Relaxed surfaces of CsCuMo2WO10 (P21/m)

Miller indices refer to the conventional cell with roughly a = 8.6 Å, b = 7.5 Å, c = 7.6 Å, beta = 114.9°. A slab's termination, or an adsorbate's site, needn't be the most stable one. Unless it was free, the lattice is the bulk crystal's, which may come from another functional.

A (100) slab (2 Cs, 2 Cu, 4 Mo, 20 O and 2 W atoms), relaxed in r2SCAN+U with the first 10 atoms held:
30
Lattice="7.5152 0 0 0 7.6181 0 0 0 22.9919" pbc="T T F"
O 5.636 5.059 9.019
W 1.879 2.087 9.489
O 0.09 2.766 9.792
O 3.668 2.766 9.792
O 1.879 0.538 10.229
O 5.636 7.509 10.26
O 3.847 5.28 10.697
O 7.425 5.28 10.697
W 5.636 5.959 11
O 1.879 2.988 11.47
O 4.151 3.654 7.231
O 7.156 3.774 7.238
Cs 5.747 1.079 7.578
Cu 1.969 7.332 7.693
O 1.825 1.627 7.764
O 3.404 6.201 7.824
O 0.39 6.314 7.902
Mo 3.79 4.644 8.552
Mo 0.033 4.73 8.578
O 1.887 4.279 8.832
O 5.628 3.767 11.656
Mo 7.484 3.316 11.911
Mo 3.726 3.402 11.937
O 7.127 1.732 12.588
O 4.113 1.844 12.663
O 5.686 6.419 12.725
Cu 5.549 0.715 12.795
Cs 1.777 6.97 12.912
O 0.36 4.273 13.25
O 3.366 4.391 13.259

A (100) slab with CO added as an adsorbate (1 C, 2 Cs, 2 Cu, 4 Mo, 21 O and 2 W atoms), relaxed in r2SCAN+U with the first 10 atoms held:
32
Lattice="7.5152 0 0 0 7.6181 0 0 0 22.9919" pbc="T T F"
O 4.151 3.654 7.232
O 7.156 3.774 7.239
Cs 5.747 1.079 7.578
Cu 1.969 7.332 7.694
O 1.825 1.627 7.765
O 3.404 6.201 7.825
O 0.39 6.314 7.903
Mo 3.79 4.644 8.553
Mo 0.033 4.73 8.578
O 1.887 4.279 8.833
O 5.642 4.956 9.031
W 1.873 2.142 9.481
O 3.664 2.772 9.745
O 0.09 2.791 9.775
O 5.588 7.442 10.103
O 1.871 0.635 10.324
O 3.846 5.256 10.746
O 7.421 5.306 10.725
W 5.628 5.964 10.976
O 1.882 3.153 11.451
O 5.641 3.784 11.637
Mo 3.756 3.347 11.924
Mo 7.476 3.31 11.911
O 4.152 1.739 12.471
O 7.135 1.701 12.481
O 5.643 6.563 12.648
Cs 1.842 6.843 12.845
O 0.305 4.204 13.311
O 3.46 4.225 13.342
Cu 5.615 0.747 13.452
C 5.61 1.034 15.215
O 5.595 1.228 16.335

A (100) slab with H2O added as an adsorbate (2 Cs, 2 Cu, 2 H, 4 Mo, 21 O and 2 W atoms), relaxed in r2SCAN+U with the first 10 atoms held:
33
Lattice="7.5152 0 0 0 7.6181 0 0 0 22.9919" pbc="T T F"
O 4.151 3.654 7.232
O 7.156 3.774 7.239
Cs 5.747 1.079 7.578
Cu 1.969 7.332 7.694
O 1.825 1.627 7.765
O 3.404 6.201 7.825
O 0.39 6.314 7.903
Mo 3.79 4.644 8.553
Mo 0.033 4.73 8.578
O 1.887 4.279 8.833
O 5.642 4.971 9.04
W 1.873 2.152 9.487
O 0.091 2.806 9.774
O 3.658 2.798 9.753
O 5.61 7.468 10.138
O 1.875 0.657 10.353
O 3.838 5.296 10.727
O 7.426 5.316 10.716
W 5.633 5.949 10.961
O 1.869 3.192 11.459
O 5.624 3.82 11.657
Mo 7.486 3.4 11.927
Mo 3.71 3.485 11.958
O 7.14 1.786 12.529
O 4.098 1.887 12.593
Cu 5.561 0.783 12.704
O 5.654 6.474 12.677
Cs 1.845 7.063 13.058
O 0.312 4.305 13.318
O 3.414 4.409 13.34
H 6.479 6.29 14.383
O 7.046 6.57 15.121
H 7.315 5.736 15.518

A (100) slab with H2O added as an adsorbate (2 Cs, 2 Cu, 2 H, 4 Mo, 21 O and 2 W atoms), relaxed in r2SCAN+U with the first 10 atoms held:
33
Lattice="7.5152 0 0 0 7.6181 0 0 0 22.9919" pbc="T T F"
O 4.151 3.654 7.232
O 7.156 3.774 7.239
Cs 5.747 1.079 7.578
Cu 1.969 7.332 7.694
O 1.825 1.627 7.765
O 3.404 6.201 7.825
O 0.39 6.314 7.903
Mo 3.79 4.644 8.553
Mo 0.033 4.73 8.578
O 1.887 4.279 8.833
O 5.649 4.998 9
W 1.836 2.124 9.488
O 0.086 2.794 9.748
O 3.668 2.736 9.787
O 5.593 7.521 10.223
O 1.819 0.632 10.346
O 3.826 5.228 10.631
O 7.393 5.308 10.725
W 5.588 5.953 10.933
O 1.891 3.142 11.501
O 5.608 3.693 11.535
Mo 3.783 3.289 11.808
Mo 7.482 3.361 11.921
O 7.155 1.743 12.451
O 4.136 1.752 12.57
O 5.374 6.271 12.661
H 4.297 5.201 13.235
O 0.213 4.239 13.346
O 3.672 4.411 13.271
Cs 1.453 7.058 13.264
Cu 5.532 0.97 13.441
O 6.6 0.377 14.798
H 6.14 7.386 15.382

A (100) slab with H2O added as an adsorbate (2 Cs, 2 Cu, 2 H, 4 Mo, 21 O and 2 W atoms), relaxed in r2SCAN+U with the first 10 atoms held:
33
Lattice="7.5152 0 0 0 7.6181 0 0 0 22.9919" pbc="T T F"
O 4.151 3.654 7.232
O 7.156 3.774 7.239
Cs 5.747 1.079 7.578
Cu 1.969 7.332 7.694
O 1.825 1.627 7.765
O 3.404 6.201 7.825
O 0.39 6.314 7.903
Mo 3.79 4.644 8.553
Mo 0.033 4.73 8.578
O 1.887 4.279 8.833
O 5.642 4.971 9.04
W 1.871 2.153 9.487
O 0.089 2.806 9.771
O 3.658 2.799 9.755
O 5.611 7.468 10.137
O 1.874 0.66 10.355
O 3.838 5.299 10.727
O 7.427 5.315 10.715
W 5.633 5.949 10.959
O 1.868 3.196 11.459
O 5.624 3.82 11.655
Mo 7.487 3.403 11.929
Mo 3.712 3.483 11.958
O 7.14 1.79 12.529
O 4.094 1.885 12.594
Cu 5.56 0.782 12.708
O 5.667 6.474 12.675
Cs 1.824 7.053 13.054
O 0.304 4.312 13.319
O 3.417 4.412 13.338
H 6.463 6.324 14.409
O 6.993 6.672 15.143
H 7.151 5.907 15.701

A (100) slab (2 Cs, 2 Cu, 4 Mo, 20 O and 2 W atoms), relaxed in r2SCAN+U with the first 10 atoms held:
30
Lattice="7.5152 0 0 0 7.6181 0 0 0 22.9919" pbc="T T F"
O 4.151 3.654 7.232
O 7.156 3.774 7.239
Cs 5.747 1.079 7.578
Cu 1.969 7.332 7.694
O 1.825 1.627 7.765
O 3.404 6.201 7.825
O 0.39 6.314 7.903
Mo 3.79 4.644 8.553
Mo 0.033 4.73 8.578
O 1.887 4.279 8.833
O 5.641 4.963 9.04
W 1.873 2.154 9.486
O 0.087 2.794 9.77
O 3.655 2.807 9.758
O 5.624 7.461 10.125
O 1.888 0.657 10.349
O 3.838 5.309 10.739
O 7.433 5.303 10.711
W 5.644 5.952 10.966
O 1.857 3.191 11.458
O 5.615 3.822 11.662
Mo 7.464 3.377 11.926
Mo 3.69 3.51 11.962
O 7.122 1.757 12.518
O 4.076 1.917 12.615
Cu 5.493 0.773 12.697
O 5.723 6.494 12.667
Cs 1.702 6.996 12.962
O 0.299 4.275 13.316
O 3.386 4.446 13.335
